Relaxed structures from a DFT study of P at the coincidence interface of Rh(111) with Si-terminated 3C-SiC(111)

They can include metastable forms and reference structures, such as a clean host or a free molecule. Learned potentials proposed many of the starting structures, and made any amorphous part.

A periodic cell (C36PRh84Si36), relaxed in r2SCAN with the first 30 atoms held:
157
Lattice="8.0618 4.6545 0 -8.0618 4.6545 0 0 0 25.4217" pbc="T T T"
Si -5.378 3.107 21.382
Si -0.003 3.106 21.382
Si 5.372 3.107 21.382
Si -2.696 4.651 21.382
Si 2.679 4.651 21.382
Si 8.053 4.651 21.382
Si -5.375 6.2 21.382
Si 0 6.201 21.382
Si 5.374 6.201 21.382
C -4.483 4.653 21.872
C 0.892 4.653 21.872
C 6.267 4.653 21.872
C 0.892 1.55 22.005
C -1.796 3.102 22.023
C 3.579 3.101 22.023
C -1.795 6.204 22.005
C 3.579 6.204 22.005
C 0.892 7.756 22.023
Rh -3.145 2.312 23.864
Rh -0.437 2.327 23.864
Rh 2.23 2.311 23.864
Rh -7.18 4.664 23.864
Rh -4.483 4.653 23.932
Rh -1.805 4.665 23.864
Rh 0.892 4.653 23.932
Rh 3.57 4.665 23.864
Rh 6.267 4.653 23.932
Rh -3.124 6.982 23.864
Rh -0.458 6.966 23.864
Rh 2.251 6.982 23.864
Rh 0.886 1.548 0.582
Rh -1.805 1.562 0.639
Rh -5.843 3.864 0.639
Rh -3.131 3.872 0.641
Rh -0.47 3.865 0.638
Rh 2.242 3.872 0.638
Rh 4.906 3.865 0.64
Rh -4.495 6.216 0.641
Rh -1.804 6.204 0.583
Rh 0.88 6.214 0.637
Rh 3.574 6.204 0.584
Rh -0.444 8.525 0.641
Rh -0.465 0.769 2.795
Rh -4.494 3.097 2.795
Rh -1.811 3.096 2.825
Rh 0.877 3.097 2.792
Rh 3.565 3.1 2.818
Rh -5.843 5.423 2.793
Rh -3.153 5.426 2.795
Rh -0.467 5.424 2.795
Rh 2.224 5.427 2.792
Rh 4.911 5.427 2.793
Rh -1.81 7.75 2.795
Rh 0.879 7.746 2.818
Rh -3.166 2.319 4.997
Rh -0.477 2.313 4.976
Rh 2.216 2.316 4.974
Rh -7.187 4.634 4.977
Rh -4.503 4.643 4.992
Rh -1.82 4.648 4.981
Rh 6.245 4.646 4.991
Rh 0.873 4.651 4.976
Rh 3.568 4.654 4.978
Rh -3.166 6.977 4.983
Rh -0.477 6.98 4.983
Rh 2.22 6.974 4.983
Rh 0.845 1.484 7.115
Rh -0.479 3.875 7.131
Rh 2.229 3.891 7.11
Rh -1.866 6.203 7.145
Rh 0.889 6.193 7.144
Rh -1.812 1.538 7.176
Rh -5.852 3.866 7.172
Rh -3.173 3.87 7.174
Rh 4.898 3.886 7.169
Rh -4.519 6.201 7.168
Rh 3.557 6.2 7.204
Rh -0.489 8.505 7.18
Rh 1.045 2.966 9.168
Rh -0.499 5.599 9.241
Rh -1.896 3.051 9.323
Rh -0.485 0.74 9.366
Rh -4.53 3.099 9.395
Rh 3.578 3.115 9.355
Rh -5.842 5.371 9.387
Rh -3.216 5.431 9.355
Rh 2.185 5.405 9.388
Rh 4.897 5.412 9.392
Rh -1.861 7.781 9.388
Rh 0.879 7.759 9.363
P -0.203 3.934 10.582
Rh -3.21 2.28 11.597
Rh 2.206 2.292 11.568
Rh -7.25 4.632 11.589
Rh -4.562 4.643 11.644
Rh 3.511 4.639 11.575
Rh -3.191 7.002 11.591
Rh -0.488 6.979 11.572
Rh 2.195 6.996 11.598
Rh 6.193 4.624 11.66
Rh -1.983 4.717 11.661
Rh -0.516 2.196 11.847
Rh 0.898 4.693 12.269
Si -2.682 1.616 13.816
Si 2.675 1.605 13.808
Si -7.995 4.671 13.832
Si -2.694 7.716 13.811
Si 2.678 7.718 13.811
Si -2.629 4.664 13.887
Si 2.788 4.663 13.887
Si -0.021 6.279 13.881
Si 0 3.062 13.97
C -4.471 4.662 14.389
C 6.287 4.663 14.38
C 3.608 3.1 14.524
C 0.927 4.675 14.499
C -1.782 6.223 14.546
C 3.613 6.225 14.527
C 0.915 7.776 14.527
C 0.929 1.546 14.56
C -1.785 3.117 14.568
Si -4.475 4.659 16.342
Si 6.279 4.66 16.335
Si 0.914 1.551 16.414
Si -1.787 3.109 16.42
Si 3.595 3.104 16.39
Si 0.912 4.668 16.382
Si -1.782 6.216 16.404
Si 3.597 6.217 16.391
Si 0.909 7.767 16.394
C -0.891 1.544 16.994
C -3.584 3.121 16.999
C 1.8 3.116 17.002
C -6.247 4.656 17.002
C -0.876 4.663 17.005
C 4.499 4.659 16.983
C -3.581 6.198 16.991
C 1.802 6.21 17
C -0.89 7.776 16.99
Si -0.896 1.544 18.879
Si -3.586 3.114 18.881
Si 1.794 3.111 18.883
Si -6.257 4.655 18.883
Si -0.885 4.659 18.884
Si 4.491 4.657 18.872
Si -3.584 6.2 18.877
Si 1.794 6.206 18.882
Si -0.895 7.769 18.876
C -2.691 1.566 19.485
C 2.685 1.565 19.489
C -0.005 3.092 19.487
C -8.044 4.655 19.488
C -2.671 4.656 19.489
C 2.706 4.657 19.486
C -0.002 6.223 19.487
C -2.692 7.748 19.483
C 2.683 7.749 19.492

A periodic cell (C36PRh84Si36), relaxed in r2SCAN with the first 30 atoms held:
157
Lattice="8.0618 4.6545 0 -8.0618 4.6545 0 0 0 25.4217" pbc="T T T"
Si -5.378 3.107 21.382
Si -0.003 3.106 21.382
Si 5.372 3.107 21.382
Si -2.696 4.651 21.382
Si 2.679 4.651 21.382
Si 8.053 4.651 21.382
Si -5.375 6.2 21.382
Si 0 6.201 21.382
Si 5.374 6.201 21.382
C -4.483 4.653 21.872
C 0.892 4.653 21.872
C 6.267 4.653 21.872
C 0.892 1.55 22.005
C -1.796 3.102 22.023
C 3.579 3.101 22.023
C -1.795 6.204 22.005
C 3.579 6.204 22.005
C 0.892 7.756 22.023
Rh -3.145 2.312 23.864
Rh -0.437 2.327 23.864
Rh 2.23 2.311 23.864
Rh -7.18 4.664 23.864
Rh -4.483 4.653 23.932
Rh -1.805 4.665 23.864
Rh 0.892 4.653 23.932
Rh 3.57 4.665 23.864
Rh 6.267 4.653 23.932
Rh -3.124 6.982 23.864
Rh -0.458 6.966 23.864
Rh 2.251 6.982 23.864
Rh -1.801 1.565 0.64
Rh 0.891 1.552 0.583
Rh -5.836 3.868 0.641
Rh -3.125 3.875 0.64
Rh -0.461 3.869 0.64
Rh 2.251 3.876 0.64
Rh 4.911 3.869 0.64
Rh -4.487 6.219 0.639
Rh -1.796 6.207 0.584
Rh 0.888 6.22 0.639
Rh 3.579 6.207 0.581
Rh -0.438 8.531 0.64
Rh -0.452 0.779 2.794
Rh -4.483 3.102 2.797
Rh -1.794 3.104 2.821
Rh 0.893 3.103 2.793
Rh 3.579 3.102 2.821
Rh -5.828 5.431 2.793
Rh -3.137 5.431 2.794
Rh -0.453 5.433 2.794
Rh 2.237 5.433 2.797
Rh 4.921 5.433 2.797
Rh -1.797 7.757 2.793
Rh 0.89 7.759 2.821
Rh -3.138 2.332 4.981
Rh -0.447 2.33 4.983
Rh 2.234 2.325 4.982
Rh -7.173 4.662 4.982
Rh -4.483 4.662 4.986
Rh -1.789 4.661 4.983
Rh 0.887 4.654 4.986
Rh 3.58 4.655 4.981
Rh 6.271 4.654 4.986
Rh -3.14 6.978 4.984
Rh -0.458 6.988 4.984
Rh 2.233 6.984 4.982
Rh -1.776 1.571 7.149
Rh -5.85 3.892 7.148
Rh -3.12 3.877 7.142
Rh 2.239 3.859 7.149
Rh 4.908 3.869 7.144
Rh 0.886 6.229 7.142
Rh 0.892 1.556 7.184
Rh -0.446 3.895 7.169
Rh -4.475 6.199 7.169
Rh -1.796 6.21 7.182
Rh 3.579 6.21 7.152
Rh -0.466 8.536 7.169
Rh -1.779 3.117 9.343
Rh 3.578 3.09 9.344
Rh -4.485 3.283 9.265
Rh 2.081 5.346 9.268
Rh 5.077 5.349 9.269
Rh 0.876 7.772 9.343
Rh -0.429 0.777 9.376
Rh 0.878 3.087 9.375
Rh -0.475 5.44 9.372
Rh -5.835 5.456 9.377
Rh -3.124 5.45 9.373
Rh -1.79 7.739 9.371
P 3.577 6.211 10.576
Rh -0.42 2.349 11.58
Rh 2.236 2.297 11.581
Rh -7.2 4.678 11.58
Rh -4.495 4.674 11.646
Rh -1.809 4.688 11.581
Rh 6.288 4.66 11.649
Rh -3.108 6.983 11.581
Rh -0.473 6.96 11.582
Rh 0.884 4.64 11.65
Rh -2.989 2.432 11.858
Rh 3.595 4.48 11.86
Rh 2.07 7.063 11.859
Si 2.655 1.599 13.816
Si -0.033 3.052 13.816
Si -2.638 4.648 13.814
Si -8.009 4.653 13.816
Si -0.027 6.254 13.813
Si -2.723 7.712 13.814
Si 2.697 4.676 13.943
Si 5.343 6.205 13.941
Si 2.698 7.732 13.943
C 6.277 4.631 14.407
C -4.469 4.674 14.408
C 0.867 4.655 14.407
C 0.892 1.55 14.514
C -1.79 3.098 14.537
C 3.574 3.098 14.538
C -1.796 6.204 14.511
C 0.892 7.762 14.537
C 3.579 6.204 14.61
Si 0.892 1.55 16.379
Si -1.794 3.104 16.4
Si 3.58 3.099 16.4
Si 6.273 4.642 16.353
Si -4.477 4.665 16.354
Si 0.879 4.652 16.354
Si -1.795 6.204 16.378
Si 3.579 6.204 16.449
Si 0.889 7.756 16.4
C -0.904 1.538 16.987
C -3.59 3.119 17.004
C 1.779 3.111 16.987
C 4.491 4.646 17.004
C -6.262 4.655 16.987
C -0.895 4.656 16.994
C -3.587 6.199 16.994
C 1.774 6.193 17.004
C -0.905 7.758 16.994
Si -0.902 1.542 18.874
Si -3.589 3.112 18.885
Si 1.782 3.107 18.874
Si 4.486 4.649 18.885
Si -6.266 4.654 18.874
Si -0.894 4.654 18.879
Si -3.589 6.198 18.879
Si 1.779 6.197 18.885
Si -0.904 7.76 18.879
C -2.696 1.563 19.486
C 2.677 1.563 19.483
C -0.013 3.09 19.483
C -8.051 4.651 19.483
C -2.677 4.654 19.489
C 2.697 4.651 19.486
C -0.012 6.216 19.489
C -2.697 7.742 19.489
C 2.675 7.745 19.486

A slab (C36PRh84Si36, net moment 0.4 μB), relaxed in r2SCAN with the first 30 atoms held:
157
Lattice="8.0618 4.6545 0 -8.0618 4.6545 0 0 0 36.14" pbc="T T F"
Si -5.377 3.107 14.035
Si -0.003 3.106 14.035
Si 5.372 3.107 14.035
Si -2.696 4.651 14.035
Si 2.679 4.651 14.035
Si 8.054 4.651 14.035
Si -5.374 6.2 14.035
Si 0 6.201 14.035
Si 5.375 6.201 14.035
C -4.483 4.653 14.525
C 0.892 4.653 14.525
C 6.267 4.653 14.525
C 0.892 1.55 14.658
C -1.795 3.102 14.677
C 3.579 3.101 14.677
C -1.795 6.204 14.658
C 3.579 6.204 14.658
C 0.892 7.756 14.677
Rh -3.145 2.312 16.517
Rh -0.436 2.327 16.517
Rh 2.23 2.311 16.517
Rh -7.179 4.664 16.517
Rh -1.804 4.665 16.517
Rh 3.57 4.665 16.517
Rh -3.123 6.982 16.517
Rh -0.457 6.966 16.517
Rh 2.251 6.982 16.517
Rh -4.483 4.653 16.585
Rh 0.892 4.653 16.585
Rh 6.267 4.653 16.585
P -6.275 4.652 4.754
Si -2.681 1.567 6.435
Si 2.662 4.653 6.431
Si -2.681 7.739 6.435
Si -5.454 3.233 6.473
Si -7.912 4.653 6.475
Si -5.454 6.073 6.473
Si 0.004 3.087 6.554
Si -2.707 4.653 6.552
Si 0.005 6.219 6.554
C 3.553 3.056 6.966
C 6.321 4.653 6.965
C 3.553 6.249 6.966
C -1.796 3.099 7.093
C 0.892 4.653 7.093
C -1.796 6.206 7.092
C 0.882 1.569 7.202
C -4.46 4.653 7.198
C 0.882 7.737 7.202
Si 3.569 3.085 8.936
Si 6.287 4.653 8.933
Si 3.569 6.22 8.935
Si -1.798 3.096 9.008
Si 0.897 4.653 9.003
Si -1.798 6.209 9.007
Si 0.888 1.558 9.056
Si -4.473 4.653 9.051
Si 0.888 7.747 9.056
C 4.478 4.653 9.519
C -0.911 1.541 9.617
C -3.589 3.091 9.616
C 1.797 3.11 9.617
C -6.271 4.653 9.649
C -0.898 4.653 9.609
C -3.588 6.214 9.616
C 1.797 6.195 9.617
C -0.911 7.764 9.617
Si -0.908 1.542 11.515
Si -3.589 3.094 11.515
Si 1.794 3.107 11.515
Si -6.271 4.653 11.533
Si -0.898 4.653 11.513
Si 4.478 4.653 11.475
Si -3.589 6.211 11.515
Si 1.795 6.198 11.515
Si -0.908 7.763 11.515
C 2.68 1.563 12.128
C -0.009 3.09 12.117
C 5.36 3.1 12.116
C -8.057 4.652 12.128
C -2.683 4.652 12.117
C 2.703 4.652 12.117
C -0.008 6.216 12.117
C 5.362 6.207 12.117
C 2.679 7.744 12.128
Rh 0.887 1.547 18.67
Rh -1.803 1.561 18.736
Rh -5.84 3.865 18.735
Rh -3.13 3.87 18.736
Rh -0.465 3.865 18.735
Rh 2.245 3.87 18.736
Rh 4.909 3.865 18.735
Rh -4.49 6.215 18.736
Rh -1.8 6.202 18.67
Rh 0.884 6.215 18.736
Rh 3.575 6.202 18.67
Rh -0.442 8.525 18.736
Rh -0.459 0.77 20.903
Rh -4.491 3.095 20.903
Rh -1.803 3.097 20.933
Rh 0.884 3.095 20.903
Rh 3.571 3.097 20.933
Rh -5.836 5.424 20.903
Rh -3.147 5.425 20.903
Rh -0.462 5.424 20.903
Rh 2.228 5.424 20.903
Rh 4.913 5.424 20.904
Rh -1.804 7.749 20.903
Rh 0.884 7.751 20.933
Rh -3.152 2.32 23.107
Rh -0.462 2.317 23.107
Rh 2.222 2.32 23.107
Rh -7.179 4.648 23.107
Rh -4.493 4.646 23.11
Rh -1.805 4.648 23.107
Rh 0.881 4.646 23.11
Rh 3.57 4.648 23.107
Rh 6.255 4.646 23.11
Rh -3.149 6.972 23.107
Rh -0.465 6.974 23.107
Rh 2.225 6.972 23.107
Rh -1.809 1.541 25.315
Rh 0.878 1.542 25.309
Rh -5.84 3.87 25.314
Rh -3.154 3.869 25.315
Rh -0.466 3.87 25.314
Rh 2.221 3.869 25.315
Rh 4.909 3.87 25.314
Rh -4.496 6.196 25.314
Rh -1.809 6.197 25.309
Rh 0.878 6.196 25.314
Rh 3.566 6.197 25.309
Rh -0.467 8.524 25.315
Rh -0.465 0.766 27.491
Rh -4.497 3.093 27.492
Rh -1.809 3.093 27.493
Rh 0.877 3.093 27.492
Rh 3.565 3.093 27.493
Rh -5.841 5.421 27.492
Rh -3.152 5.421 27.491
Rh -0.466 5.421 27.492
Rh 2.223 5.421 27.491
Rh 4.908 5.421 27.492
Rh -1.81 7.747 27.492
Rh 0.878 7.748 27.493
Rh -3.157 2.315 29.645
Rh -0.468 2.315 29.645
Rh 2.217 2.315 29.645
Rh -7.188 4.644 29.645
Rh -4.499 4.643 29.645
Rh -1.813 4.644 29.645
Rh 0.875 4.643 29.645
Rh 3.561 4.644 29.645
Rh 6.25 4.643 29.645
Rh -3.155 6.97 29.645
Rh -0.47 6.969 29.645
Rh 2.22 6.97 29.645

A slab (C36PRh84Si36, net moment 0.4 μB), relaxed in r2SCAN with the first 30 atoms held:
157
Lattice="8.0618 4.6545 0 -8.0618 4.6545 0 0 0 36.14" pbc="T T F"
Si -5.377 3.107 14.035
Si -0.003 3.106 14.035
Si 5.372 3.107 14.035
Si -2.696 4.651 14.035
Si 2.679 4.651 14.035
Si 8.054 4.651 14.035
Si -5.374 6.2 14.035
Si 0 6.201 14.035
Si 5.375 6.201 14.035
C -4.483 4.653 14.525
C 0.892 4.653 14.525
C 6.267 4.653 14.525
C 0.892 1.55 14.658
C -1.795 3.102 14.677
C 3.579 3.101 14.677
C -1.795 6.204 14.658
C 3.579 6.204 14.658
C 0.892 7.756 14.677
Rh -3.145 2.312 16.517
Rh -0.436 2.327 16.517
Rh 2.23 2.311 16.517
Rh -7.179 4.664 16.517
Rh -1.804 4.665 16.517
Rh 3.57 4.665 16.517
Rh -3.123 6.982 16.517
Rh -0.457 6.966 16.517
Rh 2.251 6.982 16.517
Rh -4.483 4.653 16.585
Rh 0.892 4.653 16.585
Rh 6.267 4.653 16.585
P -1.796 3.102 4.718
Si 2.687 1.554 6.468
Si -2.606 1.701 6.513
Si -0.177 3.102 6.513
Si 5.365 3.099 6.467
Si -2.604 4.503 6.513
Si 2.687 4.649 6.461
Si -0.004 6.207 6.465
Si 2.681 7.756 6.465
Si -0.002 9.306 6.466
C 0.865 1.571 7.031
C -4.451 4.64 7.029
C 0.865 4.634 7.028
C 6.261 4.686 7.027
C -1.8 6.171 7.032
C 3.61 6.218 7.032
C 3.579 3.102 7.075
C 0.891 7.757 7.066
C -1.795 3.102 7.437
Si 0.881 1.556 8.975
Si 3.579 3.102 8.982
Si -4.472 4.646 8.971
Si 0.882 4.648 8.969
Si 6.267 4.665 8.97
Si -1.794 6.192 8.975
Si 3.589 6.211 8.973
Si 0.892 7.756 8.973
Si -1.795 3.101 9.201
C 1.783 3.104 9.59
C -6.269 4.656 9.575
C 4.479 4.656 9.59
C -3.586 6.199 9.59
C 1.788 6.199 9.575
C -0.905 7.758 9.575
C -0.886 1.521 9.663
C -3.618 3.104 9.664
C -0.881 4.679 9.664
Si -0.89 1.529 11.539
Si -3.609 3.104 11.539
Si 1.784 3.103 11.501
Si -6.271 4.654 11.497
Si -0.886 4.671 11.539
Si 4.478 4.655 11.501
Si -3.586 6.2 11.501
Si 1.787 6.201 11.496
Si -0.902 7.758 11.497
C -2.697 1.558 12.127
C 2.679 1.559 12.111
C -0.008 3.092 12.126
C -2.681 4.654 12.127
C 2.694 4.652 12.111
C -0.002 6.226 12.127
C -2.697 7.747 12.111
C 2.664 7.746 12.127
C 0.015 9.294 12.127
Rh -1.798 1.564 18.736
Rh 0.893 1.55 18.67
Rh -5.834 3.868 18.736
Rh -3.124 3.873 18.736
Rh -0.46 3.868 18.735
Rh 2.25 3.873 18.736
Rh 4.915 3.868 18.736
Rh -4.485 6.218 18.736
Rh -1.795 6.204 18.67
Rh 0.89 6.218 18.736
Rh 3.58 6.204 18.67
Rh -0.437 8.528 18.736
Rh -0.449 0.775 20.903
Rh -4.48 3.1 20.903
Rh -1.793 3.102 20.933
Rh 0.894 3.1 20.904
Rh 3.582 3.102 20.933
Rh -5.826 5.429 20.904
Rh -3.136 5.43 20.903
Rh -0.452 5.429 20.903
Rh 2.238 5.43 20.903
Rh 4.923 5.429 20.904
Rh -1.793 7.755 20.903
Rh 0.895 7.757 20.933
Rh -3.138 2.327 23.107
Rh -0.448 2.325 23.107
Rh 2.237 2.327 23.107
Rh -7.165 4.655 23.107
Rh -4.479 4.654 23.11
Rh -1.79 4.655 23.107
Rh 0.895 4.654 23.11
Rh 3.584 4.655 23.107
Rh 6.27 4.654 23.11
Rh -3.135 6.979 23.107
Rh -0.451 6.982 23.107
Rh 2.24 6.979 23.107
Rh -1.791 1.55 25.315
Rh 0.896 1.551 25.309
Rh -5.822 3.879 25.314
Rh -3.136 3.878 25.315
Rh -0.448 3.879 25.314
Rh 2.238 3.878 25.315
Rh 4.927 3.879 25.314
Rh -4.478 6.205 25.315
Rh -1.791 6.206 25.309
Rh 0.896 6.205 25.314
Rh 3.583 6.206 25.309
Rh -0.449 8.533 25.315
Rh -0.445 0.777 27.492
Rh -4.478 3.103 27.492
Rh -1.79 3.103 27.493
Rh 0.897 3.103 27.492
Rh 3.585 3.103 27.493
Rh -5.821 5.431 27.492
Rh -3.132 5.431 27.492
Rh -0.447 5.431 27.492
Rh 2.242 5.431 27.492
Rh 4.928 5.431 27.492
Rh -1.79 7.757 27.492
Rh 0.897 7.758 27.493
Rh -3.137 2.325 29.645
Rh -0.447 2.326 29.645
Rh 2.238 2.325 29.645
Rh -7.167 4.655 29.645
Rh -4.479 4.654 29.644
Rh -1.793 4.655 29.645
Rh 0.896 4.654 29.644
Rh 3.582 4.655 29.645
Rh 6.27 4.654 29.644
Rh -3.134 6.98 29.645
Rh -0.449 6.98 29.645
Rh 2.24 6.98 29.645

A slab (C36PRh84Si36, net moment 8.3 μB), relaxed in r2SCAN with the first 30 atoms held:
157
Lattice="8.0618 4.6545 0 -8.0618 4.6545 0 0 0 36.14" pbc="T T F"
Si -5.377 3.107 14.035
Si -0.003 3.106 14.035
Si 5.372 3.107 14.035
Si -2.696 4.651 14.035
Si 2.679 4.651 14.035
Si 8.054 4.651 14.035
Si -5.374 6.2 14.035
Si 0 6.201 14.035
Si 5.375 6.201 14.035
C -4.483 4.653 14.525
C 0.892 4.653 14.525
C 6.267 4.653 14.525
C 0.892 1.55 14.658
C -1.795 3.102 14.677
C 3.579 3.101 14.677
C -1.795 6.204 14.658
C 3.579 6.204 14.658
C 0.892 7.756 14.677
Rh -3.145 2.312 16.517
Rh -0.436 2.327 16.517
Rh 2.23 2.311 16.517
Rh -7.179 4.664 16.517
Rh -1.804 4.665 16.517
Rh 3.57 4.665 16.517
Rh -3.123 6.982 16.517
Rh -0.457 6.966 16.517
Rh 2.251 6.982 16.517
Rh -4.483 4.653 16.585
Rh 0.892 4.653 16.585
Rh 6.267 4.653 16.585
Si 2.683 1.55 6.496
Si -0.004 3.1 6.496
Si 5.37 3.1 6.496
Si -2.69 4.653 6.496
Si 2.685 4.653 6.496
Si 8.059 4.653 6.496
Si -0.004 6.205 6.496
Si 5.37 6.205 6.496
Si 2.683 7.755 6.496
C 0.892 1.55 7.093
C -1.795 3.101 7.094
C 3.579 3.101 7.094
C -4.482 4.653 7.089
C 0.892 4.653 7.089
C 6.267 4.653 7.089
C -1.795 6.204 7.093
C 3.579 6.204 7.093
C 0.892 7.756 7.094
Si 0.892 1.55 9.001
Si -1.795 3.101 9.002
Si 3.579 3.101 9.002
Si -4.482 4.653 8.996
Si 0.892 4.653 8.996
Si 6.267 4.653 8.996
Si -1.795 6.204 9.001
Si 3.579 6.204 9.001
Si 0.892 7.756 9.002
C -0.901 1.547 9.61
C -3.588 3.104 9.61
C 1.786 3.103 9.61
C -6.271 4.653 9.61
C -0.897 4.653 9.61
C 4.478 4.653 9.61
C -3.588 6.202 9.61
C 1.787 6.201 9.61
C -0.901 7.758 9.61
Si -0.9 1.547 11.513
Si -3.588 3.103 11.512
Si 1.786 3.103 11.513
Si -6.271 4.653 11.513
Si -0.897 4.653 11.513
Si 4.478 4.653 11.513
Si -3.588 6.202 11.513
Si 1.787 6.202 11.513
Si -0.901 7.758 11.512
C -2.696 1.56 12.121
C 2.679 1.56 12.121
C -0.01 3.092 12.121
C -8.054 4.652 12.121
C -2.68 4.652 12.121
C 2.695 4.652 12.121
C -0.008 6.214 12.121
C -2.697 7.747 12.121
C 2.677 7.746 12.121
Rh 0.891 1.549 18.67
Rh -1.8 1.563 18.737
Rh -5.836 3.867 18.736
Rh -3.126 3.873 18.736
Rh -0.462 3.867 18.736
Rh 2.249 3.872 18.734
Rh 4.912 3.867 18.734
Rh -4.487 6.218 18.735
Rh -1.797 6.204 18.671
Rh 0.888 6.217 18.737
Rh 3.578 6.203 18.671
Rh -0.439 8.527 18.737
Rh -0.453 0.773 20.903
Rh -4.484 3.099 20.904
Rh -1.797 3.1 20.932
Rh 0.89 3.098 20.904
Rh 3.578 3.1 20.93
Rh -5.831 5.427 20.904
Rh -3.139 5.427 20.904
Rh -0.454 5.427 20.904
Rh 2.235 5.429 20.904
Rh 4.919 5.428 20.904
Rh -1.796 7.752 20.904
Rh 0.891 7.755 20.932
Rh -3.143 2.325 23.108
Rh -0.453 2.321 23.108
Rh 2.233 2.325 23.105
Rh 0.893 4.649 23.108
Rh 6.261 4.649 23.108
Rh -7.171 4.653 23.108
Rh -4.485 4.655 23.108
Rh -1.796 4.653 23.108
Rh 3.579 4.651 23.106
Rh -3.142 6.977 23.106
Rh -0.456 6.979 23.108
Rh 2.234 6.976 23.108
Rh 0.891 1.549 25.314
Rh -1.793 1.551 25.308
Rh -5.83 3.869 25.308
Rh -3.142 3.868 25.309
Rh -0.461 3.878 25.308
Rh 2.227 3.877 25.314
Rh 4.924 3.878 25.314
Rh -4.485 6.196 25.314
Rh -1.8 6.203 25.314
Rh 0.884 6.205 25.309
Rh 3.576 6.2 25.314
Rh -0.45 8.532 25.308
Rh -0.45 0.774 27.487
Rh -4.485 3.096 27.488
Rh -1.798 3.099 27.491
Rh 0.898 3.107 27.492
Rh 3.577 3.099 27.481
Rh -5.818 5.431 27.492
Rh -3.151 5.431 27.491
Rh -0.457 5.429 27.488
Rh 2.232 5.416 27.491
Rh 4.923 5.416 27.493
Rh -1.807 7.761 27.493
Rh 0.889 7.754 27.491
Rh -3.136 2.329 29.647
Rh -0.466 2.325 29.647
Rh -7.178 4.64 29.647
Rh -4.487 4.621 29.638
Rh -1.8 4.639 29.646
Rh 0.863 4.664 29.638
Rh 6.285 4.663 29.638
Rh -0.446 6.98 29.647
Rh 2.222 6.983 29.646
Rh 2.161 2.282 29.72
Rh 3.574 4.73 29.721
Rh -3.074 6.936 29.721
P 3.573 3.098 31.238
